Relaxed structures from a DFT study of Mg on Nb's site at the top of the slip by 1/2[1-11] on (110) in Nb (Im-3m)

They can include metastable forms and reference structures, such as a clean host or a free molecule. Learned potentials proposed many of the starting structures, and made any amorphous part.

A guest at one site (MgNb107), relaxed in r2SCAN with the slip held:
108
Lattice="7.6295 -5.3949 0 1.9074 10.7897 0 -1.4305 0 21.1812" pbc="T T T"
Nb 5.722 -4.047 1.078
Nb 4.773 -1.351 1.076
Nb 1.913 -1.35 1.078
Nb 7.621 -1.345 1.082
Nb 3.817 1.344 1.071
Nb 0.951 1.352 1.077
Nb 6.68 1.354 1.083
Nb 2.85 4.045 1.081
Nb 5.718 4.046 1.071
Nb 8.588 4.049 1.082
Nb 1.912 6.744 1.085
Nb 4.769 6.738 1.081
Nb 3.819 -2.701 3.403
Nb 6.676 -2.705 3.435
Nb 0.002 -0.001 3.42
Nb 2.869 -0.007 3.423
Nb 5.724 -0.008 3.419
Nb 1.916 2.71 3.396
Nb 4.764 2.699 3.405
Nb 7.613 2.688 3.397
Nb 0.951 5.399 3.428
Nb 3.812 5.403 3.421
Nb 6.672 5.398 3.424
Nb 2.867 8.098 3.433
Nb 4.784 -1.353 5.742
Nb 3.83 1.335 5.72
Nb 1 1.354 5.691
Nb 6.674 1.376 5.74
Nb 2.856 4.023 5.734
Nb 8.538 4.041 5.684
Nb 5.699 4.06 5.725
Nb 4.761 6.747 5.745
Nb 5.728 -4.035 5.757
Nb 1.908 -1.366 5.751
Nb 7.636 -1.352 5.759
Nb 1.899 6.75 5.756
Mg 0.001 -0.015 8.039
Nb 3.82 -2.693 8.097
Nb 6.687 -2.591 8.108
Nb 2.938 -0.079 8.086
Nb 5.752 0.077 8.098
Nb 1.902 2.599 8.077
Nb 4.767 2.704 8.068
Nb 7.632 2.797 8.076
Nb 3.78 5.326 8.098
Nb 0.948 5.398 8.099
Nb 6.602 5.474 8.094
Nb 2.854 7.977 8.094
Nb 5.256 -2.761 10.598
Nb 4.304 -0.021 10.596
Nb 7.159 -0.046 10.605
Nb 1.45 0.055 10.58
Nb 0.488 2.712 10.611
Nb 3.351 2.737 10.581
Nb 6.2 2.651 10.583
Nb 2.374 5.437 10.605
Nb 5.233 5.4 10.597
Nb 8.087 5.357 10.582
Nb 1.417 8.089 10.605
Nb 4.271 8.153 10.591
Nb 6.202 -1.367 12.936
Nb 3.335 -1.343 12.928
Nb -0.485 1.335 12.934
Nb 5.248 1.341 12.923
Nb 2.392 1.355 12.926
Nb 1.437 4.049 12.949
Nb 7.146 4.041 12.93
Nb 4.298 4.051 12.924
Nb 6.196 6.738 12.934
Nb 3.333 6.762 12.939
Nb 2.385 9.458 12.932
Nb 0.476 6.738 12.952
Nb 5.242 -2.699 15.247
Nb 4.294 0.001 15.243
Nb 3.343 2.693 15.244
Nb 6.204 2.699 15.246
Nb 5.243 5.393 15.248
Nb 4.285 8.095 15.247
Nb 1.428 0.004 15.252
Nb 7.155 -0.002 15.256
Nb 0.476 2.696 15.251
Nb 2.382 5.394 15.255
Nb 8.106 5.394 15.255
Nb 1.434 8.096 15.256
Nb 3.341 -1.349 17.584
Nb 6.196 -1.345 17.591
Nb -0.478 1.35 17.595
Nb 2.386 1.347 17.59
Nb 5.248 1.351 17.588
Nb 1.426 4.045 17.593
Nb 4.291 4.043 17.591
Nb 7.151 4.047 17.596
Nb 0.477 6.745 17.6
Nb 3.337 6.742 17.595
Nb 6.198 6.742 17.59
Nb 2.387 9.441 17.594
Nb 5.245 -2.697 19.921
Nb 1.432 -0.001 19.92
Nb 4.289 -0.004 19.923
Nb 7.15 0.003 19.926
Nb 0.474 2.699 19.922
Nb 3.336 2.696 19.92
Nb 6.201 2.699 19.927
Nb 2.383 5.398 19.928
Nb 5.245 5.392 19.922
Nb 8.108 5.394 19.926
Nb 1.436 8.094 19.927
Nb 4.293 8.09 19.926

A guest at one site (MgNb107), relaxed in r2SCAN with the slip held:
108
Lattice="7.6295 -5.3949 0 1.9074 10.7897 0 -1.4305 0 21.1812" pbc="T T T"
Nb 2.866 4.059 1.049
Nb 5.729 -4.047 1.091
Nb 1.912 -1.348 1.09
Nb 4.768 -1.35 1.057
Nb 7.627 -1.35 1.085
Nb 0.958 1.349 1.077
Nb 3.807 1.349 1.087
Nb 6.673 1.352 1.076
Nb 5.719 4.048 1.082
Nb 8.576 4.033 1.052
Nb 1.908 6.743 1.078
Nb 4.771 6.742 1.077
Nb 3.817 -2.699 3.425
Nb 6.686 -2.706 3.427
Nb -0.02 -0.032 3.362
Nb 2.849 0.011 3.429
Nb 5.722 0.001 3.423
Nb 1.923 2.727 3.36
Nb 4.768 2.699 3.417
Nb 7.636 2.707 3.423
Nb 0.952 5.392 3.413
Nb 3.81 5.387 3.42
Nb 6.678 5.393 3.42
Nb 2.863 8.095 3.417
Nb 5.66 -4.044 5.747
Nb 1.929 -1.394 5.738
Nb 4.767 -1.348 5.736
Nb 7.603 -1.305 5.737
Nb 3.877 1.35 5.74
Nb 6.691 1.358 5.74
Nb 5.723 4.047 5.739
Nb 1.909 6.739 5.732
Nb 4.754 6.732 5.741
Mg 0.957 1.354 5.753
Nb 2.844 4.016 5.751
Nb 8.6 4.073 5.755
Nb 3.82 -2.686 8.074
Nb 6.69 -2.705 8.082
Nb -0.005 -0.064 8.128
Nb 2.846 0.006 8.076
Nb 5.717 -0.005 8.07
Nb 4.768 2.702 8.093
Nb 7.634 2.697 8.08
Nb 1.915 2.755 8.137
Nb 0.95 5.404 8.093
Nb 3.81 5.397 8.083
Nb 6.675 5.395 8.096
Nb 2.864 8.078 8.089
Nb 5.248 -2.695 10.583
Nb 1.423 -0.009 10.587
Nb 4.287 0.001 10.578
Nb 7.143 0.006 10.585
Nb 0.476 2.706 10.593
Nb 3.347 2.692 10.619
Nb 6.196 2.7 10.587
Nb 2.39 5.384 10.591
Nb 5.255 5.393 10.586
Nb 8.101 5.404 10.617
Nb 1.426 8.096 10.588
Nb 4.3 8.086 10.584
Nb 3.34 -1.351 12.93
Nb 6.194 -1.34 12.932
Nb 2.379 1.34 12.942
Nb 5.239 1.349 12.932
Nb -0.477 1.357 12.942
Nb 1.428 4.048 12.931
Nb 7.155 4.043 12.938
Nb 4.293 4.05 12.941
Nb 0.477 6.743 12.928
Nb 3.342 6.741 12.929
Nb 6.204 6.746 12.936
Nb 2.387 9.435 12.934
Nb 4.288 0 15.249
Nb 7.147 0.008 15.243
Nb 6.199 2.7 15.25
Nb 2.382 5.394 15.246
Nb 1.433 8.087 15.249
Nb 4.295 8.087 15.246
Nb 5.244 -2.694 15.251
Nb 1.433 -0.007 15.251
Nb 0.475 2.702 15.25
Nb 3.337 2.699 15.252
Nb 5.247 5.394 15.253
Nb 8.112 5.394 15.252
Nb 3.339 -1.349 17.595
Nb 6.198 -1.346 17.585
Nb -0.478 1.346 17.591
Nb 5.24 1.347 17.595
Nb 2.382 1.351 17.585
Nb 4.289 4.049 17.591
Nb 7.156 4.043 17.593
Nb 1.426 4.05 17.588
Nb 0.476 6.743 17.585
Nb 3.343 6.747 17.595
Nb 6.202 6.743 17.591
Nb 2.388 9.434 17.59
Nb 5.247 -2.699 19.923
Nb 1.435 -0.001 19.921
Nb 4.29 0.002 19.926
Nb 7.145 0.001 19.922
Nb 0.475 2.696 19.916
Nb 3.337 2.698 19.923
Nb 6.199 2.702 19.927
Nb 2.38 5.393 19.925
Nb 5.246 5.398 19.925
Nb 8.11 5.394 19.92
Nb 1.434 8.09 19.927
Nb 4.294 8.091 19.929

A guest at one site (MgNb107), relaxed in r2SCAN with the slip held:
108
Lattice="7.6295 -5.3949 0 1.9074 10.7897 0 -1.4305 0 21.1812" pbc="T T T"
Nb 0.981 1.375 1.014
Nb 8.554 4.016 1.012
Nb 5.736 -4.05 1.08
Nb 4.771 -1.35 1.082
Nb 1.898 -1.348 1.081
Nb 7.628 -1.35 1.075
Nb 3.816 1.34 1.076
Nb 6.678 1.359 1.082
Nb 2.855 4.04 1.082
Nb 5.72 4.055 1.081
Nb 1.907 6.746 1.079
Nb 4.77 6.747 1.084
Nb 3.817 -2.7 3.418
Nb 6.67 -2.635 3.421
Mg -0.002 -0.003 3.4
Nb 2.924 -0.004 3.416
Nb 5.735 0.013 3.426
Nb 1.907 2.687 3.423
Nb 4.767 2.697 3.432
Nb 7.628 2.711 3.426
Nb 0.952 5.397 3.429
Nb 3.8 5.384 3.426
Nb 6.612 5.396 3.423
Nb 2.873 8.031 3.425
Nb 5.732 -4.049 5.73
Nb 4.778 -1.355 5.732
Nb 1.9 -1.348 5.733
Nb 3.819 1.34 5.749
Nb 6.678 1.356 5.75
Nb 2.854 4.039 5.75
Nb 4.759 6.747 5.733
Nb 7.637 -1.355 5.752
Nb 0.982 1.371 5.784
Nb 8.56 4.027 5.789
Nb 5.714 4.054 5.752
Nb 1.899 6.753 5.755
Nb 3.816 -2.697 8.096
Nb 6.684 -2.708 8.08
Nb 0.001 -0.002 8.079
Nb 2.867 -0.021 8.069
Nb 5.73 -0.004 8.092
Nb 1.928 2.685 8.118
Nb 4.769 2.696 8.094
Nb 7.607 2.714 8.117
Nb 0.952 5.397 8.095
Nb 3.809 5.398 8.093
Nb 6.671 5.416 8.072
Nb 2.85 8.099 8.079
Nb 5.244 -2.702 10.582
Nb 1.423 0.011 10.582
Nb 4.278 0.004 10.581
Nb 7.149 -0.006 10.598
Nb 0.468 2.706 10.593
Nb 3.338 2.711 10.598
Nb 6.203 2.681 10.597
Nb 2.387 5.4 10.594
Nb 5.257 5.387 10.583
Nb 8.113 5.387 10.583
Nb 1.442 8.089 10.595
Nb 4.29 8.095 10.577
Nb 3.335 -1.345 12.925
Nb 6.191 -1.345 12.933
Nb -0.481 1.35 12.931
Nb 2.38 1.35 12.931
Nb 5.244 1.352 12.933
Nb 1.428 4.044 12.94
Nb 4.292 4.048 12.933
Nb 7.16 4.043 12.934
Nb 0.481 6.739 12.94
Nb 3.343 6.741 12.929
Nb 6.198 6.743 12.927
Nb 2.39 9.439 12.93
Nb 5.241 -2.691 15.241
Nb 1.429 0.002 15.241
Nb 4.284 0.004 15.248
Nb 0.472 2.7 15.248
Nb 3.337 2.699 15.248
Nb 5.249 5.392 15.243
Nb 8.109 5.393 15.243
Nb 1.436 8.084 15.246
Nb 4.293 8.09 15.244
Nb 7.15 0.002 15.251
Nb 6.204 2.698 15.253
Nb 2.388 5.391 15.256
Nb 3.338 -1.347 17.587
Nb 6.19 -1.346 17.594
Nb -0.479 1.345 17.578
Nb 2.384 1.344 17.59
Nb 5.246 1.359 17.599
Nb 1.424 4.038 17.6
Nb 4.291 4.053 17.594
Nb 7.159 4.05 17.586
Nb 0.48 6.741 17.596
Nb 3.341 6.74 17.591
Nb 6.199 6.747 17.579
Nb 2.39 9.433 17.581
Nb 5.245 -2.7 19.928
Nb 1.43 -0.01 19.928
Nb 4.289 0.004 19.928
Nb 7.148 0.002 19.93
Nb 0.486 2.704 19.896
Nb 3.334 2.699 19.927
Nb 6.187 2.693 19.897
Nb 2.382 5.393 19.93
Nb 5.249 5.403 19.931
Nb 8.112 5.393 19.915
Nb 1.436 8.093 19.931
Nb 4.294 8.09 19.905

A guest at one site (MgNb107), relaxed in r2SCAN with the slip held:
108
Lattice="7.6295 -5.3949 0 1.9074 10.7897 0 -1.4305 0 21.1812" pbc="T T T"
Nb 5.651 -4.04 1.081
Nb 4.767 -1.347 1.082
Nb 7.609 -1.279 1.074
Mg 0.954 1.35 1.084
Nb 3.886 1.348 1.075
Nb 6.691 1.367 1.083
Nb 2.853 4.028 1.079
Nb 5.724 4.046 1.079
Nb 8.592 4.063 1.081
Nb 1.908 6.74 1.078
Nb 4.754 6.725 1.081
Nb 3.832 9.37 1.079
Nb 3.812 -2.695 3.421
Nb 6.683 -2.702 3.418
Nb 2.851 0.006 3.417
Nb 5.723 -0.001 3.42
Nb 4.772 2.695 3.427
Nb 7.638 2.704 3.425
Nb 0.951 5.39 3.428
Nb 3.809 5.386 3.423
Nb 6.677 5.401 3.43
Nb 2.863 8.092 3.43
Nb -0.024 -0.026 3.479
Nb 1.931 2.723 3.483
Nb 5.723 -4.044 5.736
Nb 7.623 -1.353 5.735
Nb 1.911 -1.346 5.737
Nb 0.95 1.35 5.743
Nb 3.816 1.35 5.732
Nb 6.675 1.351 5.741
Nb 5.725 4.047 5.745
Nb 1.907 6.74 5.742
Nb 4.77 6.74 5.741
Nb 4.766 -1.349 5.761
Nb 8.578 4.037 5.77
Nb 2.869 4.055 5.767
Nb 3.815 -2.694 8.09
Nb 6.675 -2.7 8.091
Nb 0.005 -0.005 8.093
Nb 2.863 0.003 8.087
Nb 5.718 -0.002 8.088
Nb 1.905 2.702 8.091
Nb 4.77 2.697 8.088
Nb 7.632 2.703 8.085
Nb 0.942 5.399 8.085
Nb 3.811 5.39 8.085
Nb 6.676 5.393 8.09
Nb 2.872 8.088 8.084
Nb 5.243 -2.695 10.589
Nb 1.433 -0.002 10.589
Nb 4.288 -0.002 10.59
Nb 7.151 0.004 10.585
Nb 0.476 2.701 10.589
Nb 3.341 2.695 10.588
Nb 6.2 2.7 10.588
Nb 2.386 5.394 10.585
Nb 5.246 5.393 10.588
Nb 8.107 5.397 10.591
Nb 1.431 8.093 10.586
Nb 4.291 8.086 10.586
Nb 3.337 -1.349 12.933
Nb 6.199 -1.347 12.928
Nb -0.477 1.349 12.933
Nb 5.241 1.348 12.933
Nb 2.382 1.35 12.927
Nb 1.43 4.049 12.928
Nb 4.291 4.047 12.929
Nb 7.154 4.043 12.933
Nb 0.476 6.742 12.926
Nb 3.342 6.746 12.933
Nb 6.202 6.742 12.929
Nb 2.384 9.439 12.928
Nb 5.246 -2.697 15.245
Nb 1.432 -0.003 15.242
Nb 4.29 0.001 15.244
Nb 7.146 0.001 15.246
Nb 0.476 2.698 15.24
Nb 3.338 2.697 15.245
Nb 6.2 2.703 15.25
Nb 2.381 5.391 15.247
Nb 5.245 5.399 15.247
Nb 8.11 5.394 15.245
Nb 1.434 8.089 15.247
Nb 4.293 8.09 15.247
Nb 3.34 -1.349 17.568
Nb 6.196 -1.349 17.598
Nb -0.471 1.347 17.589
Nb 2.379 1.343 17.599
Nb 5.239 1.353 17.589
Nb 4.288 4.048 17.588
Nb 7.144 4.034 17.563
Nb 1.437 4.057 17.559
Nb 0.474 6.744 17.587
Nb 3.34 6.742 17.589
Nb 6.206 6.747 17.6
Nb 2.391 9.442 17.597
Nb 5.255 -2.701 19.931
Nb 1.423 0.003 19.933
Nb 4.292 -0.001 19.928
Nb 7.15 -0.001 19.914
Nb 0.5 2.722 19.867
Nb 3.337 2.693 19.917
Nb 6.202 2.706 19.923
Nb 2.38 5.388 19.921
Nb 5.246 5.399 19.919
Nb 8.083 5.366 19.865
Nb 1.432 8.094 19.916
Nb 4.292 8.095 19.93

A guest at one site (MgNb107), relaxed in r2SCAN with the slip held:
108
Lattice="7.6295 -5.3949 0 1.9074 10.7897 0 -1.4305 0 21.1812" pbc="T T T"
Nb 5.722 -4.042 1.08
Nb 1.882 -1.374 1.138
Nb 7.628 -1.354 1.075
Nb 4.756 -1.345 1.072
Nb 0.966 1.346 1.069
Nb 6.677 1.343 1.087
Nb 3.844 1.376 1.141
Nb 2.861 4.046 1.086
Nb 5.717 4.036 1.083
Nb 8.58 4.05 1.089
Nb 4.769 6.746 1.09
Nb 1.912 6.752 1.084
Nb 3.816 -2.693 3.418
Nb 6.677 -2.699 3.443
Nb 0.004 0.005 3.417
Nb 2.859 0.001 3.427
Nb 5.718 -0.006 3.414
Nb 1.904 2.695 3.415
Nb 7.631 2.696 3.428
Nb 0.953 5.396 3.423
Nb 3.815 5.396 3.424
Nb 6.678 5.392 3.426
Nb 4.776 2.706 3.451
Nb 2.854 8.085 3.452
Nb 5.721 -4.048 5.744
Nb 1.909 -1.345 5.748
Nb 4.768 -1.35 5.744
Nb 7.628 -1.349 5.74
Nb 3.812 1.347 5.747
Nb 6.677 1.344 5.742
Nb 0.95 1.352 5.745
Nb 2.857 4.048 5.739
Nb 5.722 4.041 5.739
Nb 8.582 4.048 5.745
Nb 1.911 6.748 5.74
Nb 4.777 6.744 5.742
Nb 3.816 -2.698 8.089
Nb 6.676 -2.699 8.083
Nb 0.002 -0.002 8.09
Nb 2.861 0.004 8.086
Nb 5.722 0.002 8.085
Nb 1.905 2.702 8.086
Nb 4.765 2.696 8.084
Nb 7.629 2.694 8.09
Nb 0.953 5.394 8.081
Nb 3.817 5.396 8.088
Nb 6.679 5.393 8.086
Nb 2.862 8.093 8.085
Nb 5.245 -2.696 10.588
Nb 1.431 -0.004 10.585
Nb 4.29 0.002 10.581
Nb 7.15 0.002 10.585
Nb 0.476 2.698 10.582
Nb 3.337 2.697 10.586
Nb 6.2 2.7 10.581
Nb 2.382 5.394 10.583
Nb 5.246 5.396 10.59
Nb 8.107 5.393 10.585
Nb 1.434 8.094 10.586
Nb 4.294 8.087 10.585
Nb 3.342 -1.352 12.926
Nb 6.2 -1.346 12.927
Nb -0.477 1.35 12.927
Nb 2.383 1.345 12.922
Nb 5.246 1.347 12.926
Nb 1.422 4.046 12.929
Nb 4.288 4.042 12.931
Nb 7.152 4.051 12.929
Nb 0.477 6.749 12.932
Nb 3.342 6.741 12.932
Nb 6.2 6.744 12.931
Nb 2.387 9.443 12.924
Nb 5.244 -2.696 15.228
Nb 1.433 -0.001 15.244
Nb 7.15 0.002 15.245
Nb 3.345 2.704 15.219
Nb 6.197 2.699 15.243
Nb 2.384 5.394 15.247
Nb 5.246 5.394 15.248
Nb 1.423 8.084 15.22
Nb 4.288 -0.005 15.254
Nb 0.476 2.693 15.253
Nb 8.11 5.4 15.256
Nb 4.295 8.094 15.255
Nb 2.41 1.374 17.533
Nb 2.355 9.414 17.53
Nb 6.199 -1.353 17.591
Nb 3.325 -1.346 17.602
Nb -0.465 1.345 17.599
Nb 5.248 1.344 17.582
Nb 1.43 4.043 17.581
Nb 4.287 4.038 17.587
Nb 7.152 4.052 17.584
Nb 3.338 6.744 17.585
Nb 6.2 6.748 17.596
Nb 0.482 6.754 17.587
Nb 5.245 -2.697 19.926
Mg 1.431 0 19.926
Nb 4.366 0 19.923
Nb 7.168 0.014 19.923
Nb 3.332 2.681 19.924
Nb 6.199 2.697 19.926
Nb 0.462 2.771 19.925
Nb 2.384 5.395 19.926
Nb 5.23 5.381 19.929
Nb 8.032 5.395 19.929
Nb 4.306 8.019 19.927
Nb 1.437 8.109 19.928
